Relaxed structures: I-42d ZnSiAs2(110) on P-4m2 Si3Ge(112) [diamond structure (110)]

2 cells of ZnSiAs2(110) on 2 of Si3Ge(112), with [1-10] along [11-1]; the film is strained by +0.4% and −1.9% in the plane and +0.3% along its normal. The learned potential PET-MAD placed the film on the substrate, for up to three pairs of terminations. DFT then relaxed up to 6 Å on each side of the interface, with the rest of the substrate held and the rest of the film rigid, and the same atoms of each slab alone.

The strained slab of I-42d ZnSiAs2(110) alone (48 As, 24 Si and 24 Zn atoms), relaxed in r2SCAN+rVV10:
96
Lattice="0 7.7543 0 -10.9406 0 0 0 0 35.84" pbc="T T F"
As -7.879 1.847 6.609
As -2.409 5.724 6.609
As -2.375 1.995 6.933
As -7.844 5.872 6.933
Si -8.972 0.094 7.478
Zn -9.02 3.778 7.45
Si -3.502 3.971 7.479
Zn -3.551 7.654 7.45
Zn -6.798 1.857 8.873
As -5.314 3.817 8.936
Zn -1.328 5.734 8.873
As -10.785 7.694 8.936
Si -1.187 1.882 8.967
Si -6.657 5.759 8.967
As -10.787 3.814 9.076
As -5.317 7.691 9.076
As -2.538 1.846 10.924
As -8.008 5.723 10.924
As -8.045 1.942 11.009
Zn -3.947 3.808 10.997
Si -9.421 3.85 10.998
As -2.574 5.819 11.009
Zn -9.418 7.686 10.997
Si -3.951 7.727 10.998
As -10.775 3.875 12.914
As -5.304 7.752 12.914
Si -6.693 1.891 12.966
Zn -1.223 1.895 12.958
As -5.313 3.785 13.012
Zn -6.693 5.772 12.958
Si -1.223 5.768 12.966
As -10.783 7.662 13.012
As -8.05 1.849 14.895
Zn -9.427 3.835 14.948
Si -3.958 3.83 14.944
As -2.579 5.726 14.895
Si -9.428 7.707 14.944
Zn -3.957 7.712 14.948
As -2.568 1.937 14.994
As -8.038 5.815 14.994
Zn -6.693 1.895 16.924
Si -1.223 1.891 16.931
As -5.304 3.875 16.88
Si -6.693 5.768 16.931
Zn -1.223 5.772 16.924
As -10.775 7.752 16.88
As -10.783 3.785 16.977
As -5.313 7.662 16.977
As -2.579 1.849 18.86
Si -9.428 3.83 18.909
Zn -3.957 3.835 18.913
As -8.05 5.726 18.86
Zn -9.427 7.712 18.913
Si -3.958 7.707 18.909
As -8.038 1.937 18.959
As -2.568 5.815 18.959
As -10.775 3.875 20.845
As -5.304 7.752 20.845
Si -6.693 1.891 20.896
Zn -1.223 1.895 20.889
As -5.313 3.785 20.942
Zn -6.693 5.772 20.889
Si -1.223 5.768 20.896
As -10.783 7.662 20.942
As -8.05 1.849 22.826
As -2.579 5.726 22.826
As -2.568 1.937 22.924
Zn -9.427 3.835 22.878
Si -3.958 3.83 22.875
As -8.038 5.815 22.924
Si -9.428 7.707 22.875
Zn -3.957 7.712 22.878
Zn -6.685 1.873 24.832
Si -1.216 1.908 24.843
As -5.311 3.874 24.829
Zn -1.215 5.75 24.832
Si -6.686 5.785 24.843
As -10.781 7.751 24.829
As -10.746 3.785 24.902
As -5.276 7.663 24.902
As -2.596 1.872 26.752
As -8.066 5.749 26.752
As -8.031 1.878 26.892
Si -9.391 3.807 26.864
As -2.56 5.755 26.892
Si -3.92 7.684 26.864
Zn -4.058 3.808 26.967
Zn -9.529 7.685 26.967
Zn -0.849 1.833 28.388
Si -6.227 2.016 28.371
Zn -6.319 5.71 28.388
Si -0.756 5.894 28.371
As -5.113 0.038 28.898
As -10.583 3.915 28.898
As -5.156 3.793 29.216
As -10.627 7.67 29.216
